Relaxed structures from a DFT study of the reaction (O)2Hf(C5H5)(NMe2)* + H2O → (O)2Hf(C5H5)(OH)* + HNMe2 (co-reactant's ligand exchange; following O-H* + HfCp(NMe2)3 → O-Hf(C5H5)(NMe2)2* + HNMe2 and then O-H* + O-Hf(C5H5)(NMe2)2* → (O)2Hf(C5H5)(NMe2)* + HNMe2; the grafted Hf is bonded to three O of the surface) on hydroxylated monoclinic HfO2(-111), with 2.3 terminal OH and 2.3 bridging OH per nm²

They can include metastable forms and reference structures, such as a clean host or a free molecule. Learned potentials proposed many of the starting structures, and made any amorphous part.

A slab (C7H23Hf37NO79), relaxed in r2SCAN+rVV10 with the first 45 atoms held:
147
Lattice="11.8704 0 0 -4.9449 11.0328 0 0 0 27.5" pbc="T T F"
H 5.751 0.775 6.004
H 0.148 4.439 6
H 6.411 8.122 6.001
O 6.536 0.742 6.556
O 0.933 4.409 6.553
O 7.196 8.091 6.554
H 7.313 2.317 6.789
H 1.708 5.995 6.787
H -3.897 9.674 6.787
O 7.827 3.063 7.194
O 2.221 6.74 7.193
O -3.384 10.418 7.194
O 10.59 0.437 7.717
O 4.985 4.115 7.717
O -0.62 7.793 7.717
O 4.18 0.523 7.891
O -1.425 4.201 7.891
O 4.84 7.878 7.891
O 1.743 1.992 8.309
Hf 9.5 2.307 8.263
O 8.008 5.67 8.308
Hf 3.895 5.984 8.263
O 2.403 9.348 8.307
Hf -1.71 9.662 8.263
Hf 6.26 0.164 8.485
O 8.253 0.694 8.528
Hf 3.756 2.563 8.468
Hf 0.655 3.841 8.484
O 2.648 4.372 8.528
Hf -1.849 6.241 8.467
Hf 6.92 7.519 8.484
O -2.957 8.05 8.527
Hf 4.416 9.918 8.467
Hf 0.508 0.409 8.787
Hf 6.774 4.087 8.787
Hf 1.168 7.764 8.787
O 5.817 2.116 9.188
O 0.213 5.793 9.187
O 6.478 9.47 9.187
O -0.556 2.245 9.378
O 5.71 5.923 9.378
O 0.104 9.6 9.378
O 8.502 3.201 9.728
O 2.897 6.879 9.728
O -2.708 10.556 9.728
O 3.692 2.772 10.432
O -1.899 6.459 10.439
O 4.369 10.125 10.431
O 6.616 0.154 10.78
O 1.007 3.836 10.8
O 7.284 7.51 10.8
O 0.205 0.294 10.938
O 6.458 3.975 10.935
O 0.869 7.653 10.948
Hf 5.488 1.979 11.289
Hf -0.133 5.672 11.325
Hf 6.166 9.325 11.296
Hf -0.267 2.279 11.541
Hf 0.398 9.634 11.539
O 4.217 0.412 11.59
O -1.381 4.079 11.598
Hf 5.991 5.966 11.552
O 4.881 7.771 11.591
O 9.633 1.681 11.681
Hf 8.513 3.496 11.737
O 4.007 5.357 11.682
O -1.571 9.029 11.707
Hf 2.917 7.177 11.754
Hf -2.698 10.84 11.751
Hf 8.368 0.121 11.97
Hf 2.745 3.795 11.986
Hf -2.822 7.456 12.027
O 1.75 1.79 12.346
O 8.024 5.471 12.316
O 2.451 9.152 12.341
O 7.239 1.966 12.494
O 1.629 5.643 12.543
O -3.968 9.298 12.532
O 4.512 2.976 12.836
O 5.221 10.351 12.844
O -1.082 6.593 12.903
O 0.436 9.967 13.545
O -0.285 2.551 13.602
O 5.958 6.223 13.576
O 8.841 3.544 13.913
O -2.414 10.91 13.909
O 3.236 7.241 13.966
O 8.05 0.016 14.056
O 2.356 3.642 14.096
O -3.171 7.325 14.123
Hf 7.66 5.337 14.435
Hf 1.485 1.664 14.494
Hf 2.148 9.069 14.486
O 5.615 1.389 14.742
Hf 7.591 1.933 14.792
Hf 4.479 3.195 14.791
Hf 2.014 5.641 14.756
O 6.246 8.752 14.812
Hf -3.616 9.277 14.827
Hf 5.164 10.583 14.802
O 0.891 7.489 14.899
O 0.253 0.086 15.029
O 6.494 3.735 14.95
O -0.029 5.082 14.982
Hf -1.112 6.943 14.973
Hf -0.588 10.844 15.005
Hf -1.273 3.447 15.051
Hf 5.035 7.141 15.173
O 4.046 5.158 15.268
O -1.487 8.974 15.276
O 9.669 1.587 15.443
O 3.258 1.659 15.581
O 3.906 9.135 15.592
O 9.284 5.344 15.748
O 6.766 6.305 16.039
O 0.406 2.623 16.142
O 1.078 10.075 16.094
H 1.593 10.829 16.486
O 7.315 1.354 16.732
H 0.948 3.229 16.661
O -3.655 8.607 16.726
O 2.078 5.75 16.831
H 8.135 1.284 17.23
H 3.329 6.459 17.185
O 4.167 7.075 17.226
H -0.105 5.055 17.327
H 1.336 6.183 17.262
Hf 8.313 6.791 17.299
N -1.288 6.859 17.321
H 3.821 7.974 17.328
H -1.134 8.915 17.698
H 0.405 8.08 17.814
C -0.853 5.576 17.928
C -0.669 7.989 18.028
H -1.681 4.872 18.06
H 5.779 5.4 18.535
H -0.428 5.74 18.922
H 5.943 8.041 18.887
C 6.621 5.926 18.957
C 6.708 7.325 19.139
H -0.793 7.904 19.115
H 8.096 4.303 19.337
C 7.851 5.356 19.356
C 7.989 7.623 19.658
C 8.694 6.409 19.794
H -3.499 8.609 19.875
H -2.174 6.301 20.176

A slab (C7H23Hf37NO79), relaxed in r2SCAN+rVV10 with the first 45 atoms held:
147
Lattice="11.8704 0 0 -4.9449 11.0328 0 0 0 27.5" pbc="T T F"
H 5.751 0.775 6.004
H 0.148 4.439 6
H 6.411 8.122 6.001
O 6.536 0.742 6.556
O 0.933 4.409 6.553
O 7.196 8.091 6.554
H 7.313 2.317 6.789
H 1.708 5.995 6.787
H -3.897 9.674 6.787
O 7.827 3.063 7.194
O 2.221 6.74 7.193
O -3.384 10.418 7.194
O 10.59 0.437 7.717
O 4.985 4.115 7.717
O -0.62 7.793 7.717
O 4.18 0.523 7.891
O -1.425 4.201 7.891
O 4.84 7.878 7.891
O 1.743 1.992 8.309
Hf 9.5 2.307 8.263
O 8.008 5.67 8.308
Hf 3.895 5.984 8.263
O 2.403 9.348 8.307
Hf -1.71 9.662 8.263
Hf 6.26 0.164 8.485
O 8.253 0.694 8.528
Hf 3.756 2.563 8.468
Hf 0.655 3.841 8.484
O 2.648 4.372 8.528
Hf -1.849 6.241 8.467
Hf 6.92 7.519 8.484
O -2.957 8.05 8.527
Hf 4.416 9.918 8.467
Hf 0.508 0.409 8.787
Hf 6.774 4.087 8.787
Hf 1.168 7.764 8.787
O 5.817 2.116 9.188
O 0.213 5.793 9.187
O 6.478 9.47 9.187
O -0.556 2.245 9.378
O 5.71 5.923 9.378
O 0.104 9.6 9.378
O 8.502 3.201 9.728
O 2.897 6.879 9.728
O -2.708 10.556 9.728
O 3.69 2.757 10.428
O -1.905 6.454 10.444
O 4.369 10.125 10.431
O 6.616 0.15 10.783
O 1.002 3.837 10.795
O 7.284 7.51 10.801
O 0.202 0.291 10.937
O 6.46 3.976 10.933
O 0.871 7.651 10.947
Hf 5.493 1.974 11.284
Hf -0.142 5.68 11.332
Hf 6.167 9.324 11.297
Hf -0.266 2.277 11.538
Hf 5.991 5.967 11.546
Hf 0.396 9.63 11.54
O 4.222 0.409 11.613
O -1.38 4.083 11.615
O 4.877 7.771 11.591
O 9.632 1.684 11.68
Hf 8.514 3.5 11.739
O 4.004 5.356 11.673
O -1.576 9.033 11.69
Hf 2.916 7.172 11.754
Hf -2.701 10.839 11.754
Hf 8.371 0.119 11.97
Hf 2.742 3.79 11.971
Hf -2.819 7.461 12.039
O 1.746 1.788 12.342
O 8.018 5.472 12.326
O 2.451 9.148 12.345
O 7.246 1.969 12.492
O 1.623 5.633 12.549
O -3.968 9.297 12.535
O 4.52 2.985 12.811
O 5.223 10.357 12.843
O -1.065 6.636 12.909
O -0.293 2.527 13.601
O 5.952 6.235 13.57
O 0.42 9.908 13.555
O 8.837 3.562 13.929
O -2.428 10.915 13.916
O 3.211 7.223 13.96
O 8.042 0.005 14.056
O 2.359 3.626 14.068
O -3.18 7.319 14.134
Hf 7.648 5.349 14.446
Hf 1.479 1.666 14.506
Hf 2.142 9.053 14.492
O 5.616 1.375 14.692
Hf 7.594 1.932 14.782
Hf 4.492 3.181 14.758
Hf 1.984 5.601 14.751
O 6.228 8.744 14.792
Hf -3.637 9.271 14.849
Hf 5.158 10.576 14.802
O 6.493 3.73 14.947
O -0.075 5.086 14.939
Hf -1.265 3.427 15.049
Hf -1.118 6.952 15.014
O 0.928 7.448 15.045
Hf -0.595 10.841 14.997
O 0.244 0.085 15.053
O 4.071 5.147 15.237
Hf 5.011 7.126 15.158
O -1.506 8.982 15.262
O 9.655 1.575 15.44
O 3.271 1.666 15.577
O 3.898 9.127 15.593
O 9.259 5.385 15.801
O 6.711 6.304 16.043
O 0.421 2.676 16.132
O 1.081 10.091 16.085
H 0.929 3.411 16.533
H 1.588 10.852 16.473
O 7.283 1.381 16.725
O -3.713 8.587 16.738
O 1.998 5.038 16.774
H 2.8 4.541 16.966
O 3.807 7.052 17.128
H 8.088 1.317 17.246
H 3.08 6.376 17.189
H 3.42 7.936 17.215
Hf 8.303 6.756 17.301
N -1.331 7.032 17.34
H -0.927 4.956 17.583
H 0.184 8.472 17.73
H -1.47 9.107 17.693
H 0.464 6.001 17.827
C -0.611 5.922 17.984
C -0.857 8.26 17.995
H 6.607 4.313 18.438
H 5.508 6.741 18.709
C 7.08 5.177 18.883
C 6.503 6.464 19.02
H -0.788 5.904 19.066
H -0.913 8.166 19.088
H 9.112 4.426 19.385
C 8.403 5.24 19.365
C 7.47 7.32 19.594
C 8.648 6.567 19.797
H 7.343 8.371 19.808
H -2.304 6.938 20.225

A slab (C7H23Hf37NO79), relaxed in r2SCAN+rVV10 with the first 45 atoms held:
147
Lattice="11.8704 0 0 -4.9449 11.0328 0 0 0 27.5" pbc="T T F"
H 5.751 0.775 6.004
H 0.148 4.439 6
H 6.411 8.122 6.001
O 6.536 0.742 6.556
O 0.933 4.409 6.553
O 7.196 8.091 6.554
H 7.313 2.317 6.789
H 1.708 5.995 6.787
H -3.897 9.674 6.787
O 7.827 3.063 7.194
O 2.221 6.74 7.193
O -3.384 10.418 7.194
O 10.59 0.437 7.717
O 4.985 4.115 7.717
O -0.62 7.793 7.717
O 4.18 0.523 7.891
O -1.425 4.201 7.891
O 4.84 7.878 7.891
O 1.743 1.992 8.309
Hf 9.5 2.307 8.263
O 8.008 5.67 8.308
Hf 3.895 5.984 8.263
O 2.403 9.348 8.307
Hf -1.71 9.662 8.263
Hf 6.26 0.164 8.485
O 8.253 0.694 8.528
Hf 3.756 2.563 8.468
Hf 0.655 3.841 8.484
O 2.648 4.372 8.528
Hf -1.849 6.241 8.467
Hf 6.92 7.519 8.484
O -2.957 8.05 8.527
Hf 4.416 9.918 8.467
Hf 0.508 0.409 8.787
Hf 6.774 4.087 8.787
Hf 1.168 7.764 8.787
O 5.817 2.116 9.188
O 0.213 5.793 9.187
O 6.478 9.47 9.187
O -0.556 2.245 9.378
O 5.71 5.923 9.378
O 0.104 9.6 9.378
O 8.502 3.201 9.728
O 2.897 6.879 9.728
O -2.708 10.556 9.728
O 3.701 2.763 10.432
O -1.908 6.455 10.439
O 4.365 10.133 10.438
O 6.628 0.155 10.799
O 1.001 3.835 10.783
O 7.278 7.513 10.803
O 0.203 0.296 10.937
O 6.465 3.969 10.934
O 0.869 7.653 10.948
Hf 5.501 1.977 11.297
Hf -0.142 5.675 11.332
Hf 6.145 9.336 11.317
Hf -0.265 2.278 11.527
Hf 5.995 5.963 11.516
Hf 0.405 9.636 11.543
O 4.229 0.417 11.6
O -1.386 4.083 11.607
O 4.872 7.767 11.602
O 9.633 1.683 11.696
Hf 8.517 3.492 11.745
O 4.003 5.356 11.658
O -1.571 9.039 11.687
Hf -2.691 10.853 11.739
Hf 2.9 7.163 11.758
Hf 8.386 0.103 12.017
Hf 2.745 3.799 11.968
Hf -2.813 7.461 12.02
O 1.755 1.805 12.327
O 8.018 5.468 12.329
O 2.446 9.143 12.363
O 7.253 1.959 12.529
O 1.602 5.615 12.54
O -3.954 9.31 12.519
O 4.533 3.001 12.84
O -1.077 6.637 12.908
O 5.206 10.343 12.874
O 5.939 6.199 13.539
O -0.269 2.565 13.581
O 0.417 9.922 13.559
O 3.168 7.169 13.922
O -2.387 10.938 13.883
O 8.834 3.575 13.958
O 2.396 3.657 14.069
O -3.198 7.331 14.117
O 3.098 11.005 14.129
Hf 1.497 1.682 14.479
Hf 7.655 5.354 14.454
Hf 2.126 9.017 14.511
O 5.606 1.407 14.727
O 6.242 8.738 14.717
Hf -3.628 9.314 14.743
Hf 7.59 1.933 14.807
Hf 4.481 3.219 14.796
Hf 1.941 5.591 14.803
O 0.257 0.106 14.9
O -0.129 5.089 14.945
Hf 5.134 10.529 14.908
Hf -1.247 3.394 15.039
O 6.487 3.751 14.984
Hf -1.156 6.956 15.015
Hf 5.011 7.127 15.037
O 0.889 7.446 15.049
Hf -0.587 10.854 15.002
O -1.549 8.996 15.256
O 9.657 1.572 15.449
O 4.036 5.233 15.398
O 3.27 1.677 15.576
O 3.893 8.948 15.58
O 9.203 5.472 15.829
O 6.673 6.357 16.02
O 0.42 2.63 16.123
O 1.071 10.083 16.087
H 0.956 3.379 16.509
H 1.584 10.832 16.489
O 7.288 1.363 16.744
O 1.802 4.849 16.707
O -3.842 8.747 16.716
H 2.663 4.766 17.126
H 6.624 9.755 17.105
O 5.866 10.404 17.121
H 11.239 0.229 17.251
H 8.088 1.273 17.269
Hf 8.223 6.895 17.276
N -1.414 7.114 17.352
H -1.107 5.027 17.633
H 0.143 8.51 17.743
H -1.489 9.197 17.677
H 0.34 6.004 17.835
C -0.736 5.983 18.011
C -0.907 8.334 17.997
H 6.227 4.744 18.438
H 5.407 7.296 18.654
C 6.789 5.557 18.875
C 6.363 6.904 18.971
H -0.901 5.996 19.096
H -0.98 8.258 19.09
H 8.717 4.59 19.422
C 8.106 5.479 19.372
C 7.414 7.657 19.542
H 7.405 8.721 19.727
C 8.495 6.781 19.78
H -2.426 7.055 20.212

A slab (C5H16Hf37O79), relaxed in r2SCAN+rVV10 with the first 45 atoms held:
137
Lattice="11.8704 0 0 -4.9449 11.0328 0 0 0 27.5" pbc="T T F"
H 5.751 0.775 6.004
H 0.148 4.439 6
H 6.411 8.122 6.001
O 6.536 0.742 6.556
O 0.933 4.409 6.553
O 7.196 8.091 6.554
H 7.313 2.317 6.789
H 1.708 5.995 6.787
H -3.897 9.674 6.787
O 7.827 3.063 7.194
O 2.221 6.74 7.193
O -3.384 10.418 7.194
O 10.59 0.437 7.717
O 4.985 4.115 7.717
O -0.62 7.793 7.717
O 4.18 0.523 7.891
O -1.425 4.201 7.891
O 4.84 7.878 7.891
O 1.743 1.992 8.309
Hf 9.5 2.307 8.263
O 8.008 5.67 8.308
Hf 3.895 5.984 8.263
O 2.403 9.348 8.307
Hf -1.71 9.662 8.263
Hf 6.26 0.164 8.485
O 8.253 0.694 8.528
Hf 3.756 2.563 8.468
Hf 0.655 3.841 8.484
O 2.648 4.372 8.528
Hf -1.849 6.241 8.467
Hf 6.92 7.519 8.484
O -2.957 8.05 8.527
Hf 4.416 9.918 8.467
Hf 0.508 0.409 8.787
Hf 6.774 4.087 8.787
Hf 1.168 7.764 8.787
O 5.817 2.116 9.188
O 0.213 5.793 9.187
O 6.478 9.47 9.187
O -0.556 2.245 9.378
O 5.71 5.923 9.378
O 0.104 9.6 9.378
O 8.502 3.201 9.728
O 2.897 6.879 9.728
O -2.708 10.556 9.728
O 3.696 2.774 10.435
O -1.909 6.452 10.433
O 4.369 10.13 10.435
O 6.618 0.153 10.787
O 1.006 3.828 10.791
O 7.281 7.51 10.789
O 0.207 0.297 10.941
O 6.461 3.971 10.934
O 0.871 7.656 10.945
Hf 5.486 1.98 11.297
Hf -0.129 5.668 11.314
Hf 6.163 9.326 11.299
Hf -0.265 2.278 11.544
Hf 5.993 5.963 11.52
Hf 0.4 9.635 11.542
O 4.219 0.417 11.604
O -1.38 4.08 11.615
O 4.882 7.769 11.595
O 9.63 1.677 11.681
Hf 8.516 3.487 11.739
O 4.014 5.356 11.676
O -1.574 9.041 11.696
Hf 2.907 7.166 11.76
Hf -2.701 10.847 11.755
Hf 8.367 0.112 11.986
Hf 2.743 3.799 11.992
Hf -2.825 7.47 12.015
O 8.018 5.468 12.32
O 1.755 1.804 12.355
O 2.458 9.145 12.352
O 7.242 1.955 12.506
O 1.62 5.628 12.527
O -3.964 9.298 12.523
O 4.52 2.991 12.852
O -1.073 6.646 12.858
O 5.223 10.355 12.856
O 0.448 9.962 13.547
O -0.291 2.518 13.603
O 5.961 6.23 13.553
O 8.832 3.543 13.92
O 3.224 7.206 13.944
O -2.426 10.924 13.911
O 2.382 3.659 14.108
O -3.165 7.314 14.126
O 3.106 11.018 14.092
Hf 7.667 5.326 14.431
Hf 1.48 1.672 14.512
Hf 2.158 9.047 14.503
O 5.614 1.406 14.75
Hf 7.593 1.925 14.803
Hf 4.477 3.211 14.814
Hf 1.992 5.618 14.821
O 6.266 8.739 14.764
Hf 5.17 10.548 14.82
O -0.102 5.079 14.862
Hf -1.093 6.939 14.907
O 0.901 7.472 14.916
Hf -3.608 9.28 14.853
O 6.492 3.746 14.951
Hf -0.589 10.851 14.994
O 0.252 0.083 15.064
Hf -1.27 3.424 15.052
Hf 5.047 7.118 15.078
O -1.485 8.997 15.246
O 9.667 1.561 15.439
O 4.053 5.215 15.371
O 3.265 1.667 15.578
O 3.938 9.021 15.594
O 9.269 5.328 15.774
O 6.736 6.32 16.041
O 0.428 2.697 16.135
O 1.065 10.062 16.098
H 1.575 10.802 16.511
H 0.959 3.403 16.551
O 7.312 1.384 16.748
O -3.678 8.591 16.738
O 1.775 5.339 16.794
O -1.338 7.024 17.067
H 0.955 5.647 17.196
Hf 8.386 6.733 17.22
H 8.126 1.303 17.252
H -1.057 7.902 17.355
H 7.547 3.924 18.519
H 5.737 5.878 18.722
C 7.737 4.92 18.894
C 6.778 5.957 18.998
H -1.948 4.908 19.327
C 8.981 5.437 19.317
C 7.428 7.113 19.489
C 8.795 6.794 19.677
H 6.972 8.076 19.66
H -2.309 7.468 20.029

A slab (C5H16Hf37O79), relaxed in r2SCAN+rVV10 with the first 45 atoms held:
137
Lattice="11.8704 0 0 -4.9449 11.0328 0 0 0 27.5" pbc="T T F"
H 5.751 0.775 6.004
H 0.148 4.439 6
H 6.411 8.122 6.001
O 6.536 0.742 6.556
O 0.933 4.409 6.553
O 7.196 8.091 6.554
H 7.313 2.317 6.789
H 1.708 5.995 6.787
H -3.897 9.674 6.787
O 7.827 3.063 7.194
O 2.221 6.74 7.193
O -3.384 10.418 7.194
O 10.59 0.437 7.717
O 4.985 4.115 7.717
O -0.62 7.793 7.717
O 4.18 0.523 7.891
O -1.425 4.201 7.891
O 4.84 7.878 7.891
O 1.743 1.992 8.309
Hf 9.5 2.307 8.263
O 8.008 5.67 8.308
Hf 3.895 5.984 8.263
O 2.403 9.348 8.307
Hf -1.71 9.662 8.263
Hf 6.26 0.164 8.485
O 8.253 0.694 8.528
Hf 3.756 2.563 8.468
Hf 0.655 3.841 8.484
O 2.648 4.372 8.528
Hf -1.849 6.241 8.467
Hf 6.92 7.519 8.484
O -2.957 8.05 8.527
Hf 4.416 9.918 8.467
Hf 0.508 0.409 8.787
Hf 6.774 4.087 8.787
Hf 1.168 7.764 8.787
O 5.817 2.116 9.188
O 0.213 5.793 9.187
O 6.478 9.47 9.187
O -0.556 2.245 9.378
O 5.71 5.923 9.378
O 0.104 9.6 9.378
O 8.502 3.201 9.728
O 2.897 6.879 9.728
O -2.708 10.556 9.728
O 3.694 2.77 10.434
O -1.908 6.455 10.435
O 4.369 10.127 10.435
O 6.617 0.15 10.785
O 1.004 3.831 10.79
O 7.282 7.511 10.792
O 0.207 0.296 10.943
O 6.459 3.971 10.934
O 0.873 7.656 10.946
Hf 5.486 1.978 11.296
Hf -0.131 5.67 11.315
Hf 6.165 9.327 11.299
Hf -0.267 2.28 11.546
Hf 5.993 5.962 11.519
Hf 0.399 9.634 11.544
O 4.218 0.417 11.606
O -1.383 4.084 11.612
O 4.884 7.769 11.599
O 9.629 1.677 11.678
Hf 8.514 3.487 11.738
O 4.011 5.355 11.669
O -1.575 9.043 11.697
Hf 2.91 7.166 11.761
Hf -2.701 10.85 11.759
Hf 8.367 0.112 11.983
Hf 2.743 3.797 11.984
Hf -2.822 7.467 12.021
O 8.015 5.47 12.319
O 1.751 1.808 12.356
O 2.46 9.144 12.354
O 7.239 1.951 12.502
O 1.619 5.627 12.534
O -3.962 9.296 12.529
O 4.523 2.996 12.848
O -1.064 6.653 12.863
O 5.223 10.357 12.855
O 0.448 9.96 13.548
O -0.295 2.533 13.6
O 5.945 6.208 13.557
O 8.82 3.532 13.906
O 3.227 7.194 13.944
O -2.431 10.937 13.916
O 2.393 3.667 14.096
O -3.166 7.3 14.132
O 3.106 11.019 14.09
Hf 7.666 5.318 14.433
Hf 1.466 1.683 14.52
Hf 2.166 9.052 14.502
O 5.603 1.41 14.739
Hf 7.588 1.927 14.798
Hf 4.474 3.213 14.809
Hf 1.971 5.61 14.807
O 6.264 8.739 14.758
Hf -3.609 9.279 14.844
Hf 5.169 10.553 14.819
O -0.103 5.094 14.867
Hf -1.074 6.975 14.915
O 0.918 7.472 14.932
O 6.481 3.745 14.957
Hf -0.59 10.851 14.998
O 0.249 0.085 15.065
Hf -1.282 3.437 15.058
Hf 5.054 7.117 15.078
O -1.493 8.995 15.21
O 9.659 1.564 15.435
O 4.028 5.231 15.441
O 3.262 1.681 15.581
O 3.94 9.021 15.596
O 9.247 5.269 15.775
O 6.741 6.32 16.046
O 0.408 2.71 16.126
O 1.077 10.073 16.082
H 0.911 3.468 16.515
H 1.58 10.81 16.506
O 7.302 1.401 16.746
O -3.664 8.575 16.72
O 1.659 5.09 16.762
O -1.317 7.03 17.071
Hf 8.417 6.728 17.217
H 8.115 1.325 17.253
H 2.466 5.029 17.282
H -0.749 6.381 17.502
H 7.285 3.995 18.432
C 7.635 4.931 18.847
H 5.797 6.183 18.842
C 6.851 6.091 19.053
H 9.807 4.563 19.166
C 8.963 5.235 19.22
C 7.693 7.111 19.56
C -2.869 6.582 19.656
H 7.397 8.121 19.8
H -1.992 7.123 19.978

A slab (C5H16Hf37O79), relaxed in r2SCAN+rVV10 with the first 45 atoms held:
137
Lattice="11.8704 0 0 -4.9449 11.0328 0 0 0 27.5" pbc="T T F"
H 5.751 0.775 6.004
H 0.148 4.439 6
H 6.411 8.122 6.001
O 6.536 0.742 6.556
O 0.933 4.409 6.553
O 7.196 8.091 6.554
H 7.313 2.317 6.789
H 1.708 5.995 6.787
H -3.897 9.674 6.787
O 7.827 3.063 7.194
O 2.221 6.74 7.193
O -3.384 10.418 7.194
O 10.59 0.437 7.717
O 4.985 4.115 7.717
O -0.62 7.793 7.717
O 4.18 0.523 7.891
O -1.425 4.201 7.891
O 4.84 7.878 7.891
O 1.743 1.992 8.309
Hf 9.5 2.307 8.263
O 8.008 5.67 8.308
Hf 3.895 5.984 8.263
O 2.403 9.348 8.307
Hf -1.71 9.662 8.263
Hf 6.26 0.164 8.485
O 8.253 0.694 8.528
Hf 3.756 2.563 8.468
Hf 0.655 3.841 8.484
O 2.648 4.372 8.528
Hf -1.849 6.241 8.467
Hf 6.92 7.519 8.484
O -2.957 8.05 8.527
Hf 4.416 9.918 8.467
Hf 0.508 0.409 8.787
Hf 6.774 4.087 8.787
Hf 1.168 7.764 8.787
O 5.817 2.116 9.188
O 0.213 5.793 9.187
O 6.478 9.47 9.187
O -0.556 2.245 9.378
O 5.71 5.923 9.378
O 0.104 9.6 9.378
O 8.502 3.201 9.728
O 2.897 6.879 9.728
O -2.708 10.556 9.728
O 3.703 2.783 10.433
O -1.901 6.464 10.432
O 4.369 10.146 10.438
O 6.626 0.151 10.785
O 1.009 3.83 10.791
O 7.284 7.519 10.787
O 0.204 0.3 10.941
O 6.458 3.97 10.94
O 0.876 7.66 10.947
Hf 5.493 1.974 11.293
Hf -0.128 5.669 11.313
Hf 6.159 9.333 11.296
Hf -0.27 2.284 11.546
Hf 5.999 5.968 11.519
Hf 0.401 9.641 11.539
O 4.215 0.412 11.561
O -1.386 4.085 11.592
O 4.877 7.769 11.567
O 9.629 1.678 11.695
Hf 8.511 3.488 11.741
O 4.025 5.345 11.705
O -1.566 9.048 11.713
Hf 2.914 7.163 11.759
Hf -2.702 10.857 11.752
Hf 8.362 0.12 12.008
Hf 2.745 3.787 11.986
Hf -2.821 7.477 12.008
O 8.024 5.478 12.306
O 1.746 1.807 12.352
O 2.462 9.143 12.358
O 7.238 1.949 12.51
O 1.622 5.627 12.53
O -3.965 9.31 12.521
O 4.489 2.901 12.867
O -1.063 6.645 12.86
O 5.207 10.341 12.862
O 5.981 6.296 13.542
O 0.493 10.061 13.538
O -0.279 2.567 13.6
O 8.855 3.557 13.913
O 3.235 7.2 13.939
O -2.403 10.942 13.903
O 2.401 3.675 14.099
O -3.156 7.333 14.105
O 3.094 11.03 14.14
Hf 7.684 5.354 14.417
Hf 1.475 1.689 14.514
Hf 2.188 9.053 14.49
O 6.45 3.793 14.713
Hf 7.627 1.997 14.833
Hf 4.483 3.22 14.816
Hf 1.98 5.615 14.801
O 6.285 8.748 14.794
Hf -3.592 9.295 14.831
Hf 5.176 10.548 14.825
O -0.087 5.093 14.872
Hf -1.086 6.962 14.904
O 0.924 7.474 14.923
O 0.268 0.092 15.041
O 5.668 1.425 14.983
Hf -0.584 10.87 14.993
Hf -1.267 3.436 15.071
Hf 5.071 7.126 15.085
O -1.474 9.004 15.208
O 9.712 1.516 15.386
O 4.048 5.232 15.43
O 3.256 1.677 15.571
O 3.943 8.998 15.6
O 9.297 5.363 15.739
O 6.763 6.314 16.049
O 0.425 2.709 16.136
O 1.001 9.943 16.12
H 0.93 3.465 16.521
O -3.635 8.594 16.712
H 0.684 9.213 16.668
O 7.671 2.51 16.771
O 1.683 5.122 16.766
O -1.262 7.074 17.089
Hf 8.444 6.756 17.219
H 8.339 2.059 17.294
H 2.497 5.051 17.273
H -0.728 6.386 17.504
H 7.239 4.133 18.472
C 7.608 5.057 18.897
H 5.818 6.378 18.874
C 6.87 6.251 19.082
H 9.769 4.622 19.207
C 8.948 5.324 19.253
C 7.749 7.251 19.564
C -2.833 6.679 19.662
H 7.492 8.277 19.776
H -1.935 7.196 19.966
